Relaxed structures: InAs/In0.25Al0.75As0.625Sb0.375 on AlSb(001)

Each layer is strained to the substrate's lattice, and an alloy is one quasirandom cell.

Bulk In0.25Al0.75As0.625Sb0.375, strained in its (001) plane (12 Al, 10 As, 4 In and 6 Sb atoms), relaxed in r2SCAN+rVV10:
32
Lattice="8.7186 0 0 0 8.7186 0 0 0 11.4245" pbc="T T T"
Al 0.039 4.229 0.58
Al 4.311 4.229 0.558
Al 0.151 0.116 0.71
In 4.211 0.097 0.703
Sb 6.537 4.311 2.006
Sb 6.62 0.036 2.123
Sb 2.168 4.326 2.174
As 2.079 0.037 2.293
Al 2.142 6.625 3.648
Al 2.145 2.1 3.692
In 6.567 6.498 3.73
In 6.565 2.214 3.809
As 4.224 6.473 5.049
As 4.218 2.251 5.065
As 0.138 2.164 5.173
As 0.131 6.561 5.159
Al 0.148 4.35 6.406
Al 4.199 4.35 6.394
Al 0.051 0.021 6.498
In 4.323 0.013 6.493
As 2.165 4.331 7.838
Sb 6.545 4.344 7.768
As 2.082 0.027 7.925
As 6.644 0.044 7.853
Al 2.148 6.524 9.078
Al 2.157 2.19 9.22
Al 6.584 6.651 9.162
Al 6.576 2.099 9.295
As 4.326 2.216 10.521
As 0.051 2.144 10.632
Sb 4.33 6.491 10.56
Sb 0.047 6.562 10.679

A superlattice of the two layers (17 Al, 39 As, 31 In and 9 Sb atoms), relaxed in r2SCAN:
96
Lattice="8.7186 0 0 0 8.7186 0 0 0 35.1384" pbc="T T T"
In 4.283 4.377 0.721
In 0.064 4.376 0.764
In 0.036 8.697 0.763
In 4.311 8.696 0.761
As 6.523 4.369 2.164
As 6.532 8.707 2.205
As 2.185 4.371 2.316
As 2.174 8.703 2.306
In 6.532 2.189 3.691
In 6.532 6.527 3.713
In 2.179 2.174 3.776
In 2.179 6.541 3.803
As 4.378 2.181 5.236
As 8.693 2.182 5.231
As 8.692 6.535 5.249
As 4.379 6.536 5.254
In 4.369 0.004 6.738
In 8.705 0.004 6.736
In 4.367 4.354 6.743
In 8.707 4.354 6.742
As 2.18 0.002 8.227
As 6.536 0.003 8.242
As 2.179 4.357 8.232
As 6.537 4.356 8.246
In 2.183 2.179 9.736
In 6.536 2.177 9.736
In 2.183 6.54 9.732
In 6.536 6.541 9.731
As 4.365 2.182 11.241
As 8.714 2.174 11.227
As 4.365 6.536 11.237
As 8.714 6.546 11.221
In 4.371 -0.001 12.733
In 8.711 0 12.73
In 4.383 4.36 12.746
In 8.699 4.361 12.705
As 2.182 -0.001 14.208
As 2.162 4.361 14.178
As 6.542 -0.001 14.253
As 6.563 4.362 14.265
In 2.166 2.194 15.675
In 2.164 6.526 15.678
In 6.566 2.171 15.766
In 6.567 6.55 15.771
As 4.323 2.258 17.196
As 4.322 6.46 17.19
As 0.054 2.152 17.278
As 0.052 6.567 17.275
Al 0.056 4.362 18.496
Al 4.299 4.363 18.513
Al 0.136 8.715 18.614
In 4.233 8.714 18.626
Sb 6.549 4.372 19.914
Sb 6.63 8.71 20.045
Sb 2.16 4.37 20.111
As 2.076 8.712 20.186
Al 2.14 2.091 21.558
Al 2.139 6.631 21.596
In 6.571 2.225 21.659
In 6.572 6.498 21.697
As 4.222 2.249 22.929
As 0.135 2.16 23.047
As 4.221 6.476 22.984
As 0.136 6.566 23.102
Al 0.149 4.337 24.302
Al 4.199 4.337 24.286
Al 0.05 0.033 24.402
In 4.325 0.029 24.394
As 2.167 4.32 25.725
Sb 6.545 4.335 25.658
As 2.081 0.035 25.821
As 6.647 0.049 25.754
Al 2.147 6.519 26.957
Al 6.588 6.647 27.048
Al 2.157 2.194 27.11
Al 6.579 2.1 27.189
As 4.324 2.215 28.396
Sb 4.328 6.489 28.434
As 0.056 2.152 28.519
Sb 0.052 6.552 28.565
Al 4.311 4.224 29.849
Al 0.042 4.224 29.908
Al 0.162 0.119 30.001
In 4.198 0.097 29.998
Sb 6.52 4.296 31.312
Sb 6.623 0.047 31.381
Sb 2.191 4.317 31.481
As 2.076 0.044 31.598
Al 2.156 6.62 32.933
Al 2.158 2.102 33.014
In 6.541 6.518 32.981
In 6.539 2.189 33.107
As 4.232 6.559 34.33
As 0.12 2.179 34.435
As 4.222 2.156 34.408
As 0.11 6.534 34.36
